Relaxed crystal structures

BaDy2CoO5 (Immm), relaxed in PBE:
{"group": "Immm", "cell": {"a": 3.696, "b": 5.804, "c": 11.662}, "sites": [["Ba", "2a", 0, 0, 0], ["Dy", "4j", 0.5, 0, 0.2966], ["Co", "2c", 0.5, 0.5, 0], ["O", "2d", 0.5, 0, 0.5], ["O", "8l", 0, 0.2422, 0.3491]]}

BaOsO3 (R-3m), relaxed in PBE:
{"group": "R-3m", "cell": {"a": 5.789, "c": 22.174}, "sites": [["Ba", "3a", 0, 0, 0], ["Ba", "6c", 0, 0, 0.2182], ["Os", "3b", 0, 0, 0.5], ["Os", "6c", 0, 0, 0.3824], ["O", "9e", 0.5, 0, 0], ["O", "18h", 0.1778, 0.8222, 0.107]]}

AgBa2TeO6 (I4/m), relaxed in PBE:
{"group": "I4/m", "cell": {"a": 5.783, "c": 9.166}, "sites": [["Ba", "4d", 0, 0.5, 0.25], ["Te", "2a", 0, 0, 0], ["Ag", "2b", 0, 0, 0.5], ["O", "4e", 0, 0, 0.2124], ["O", "8h", 0.2907, 0.1815, 0]]}
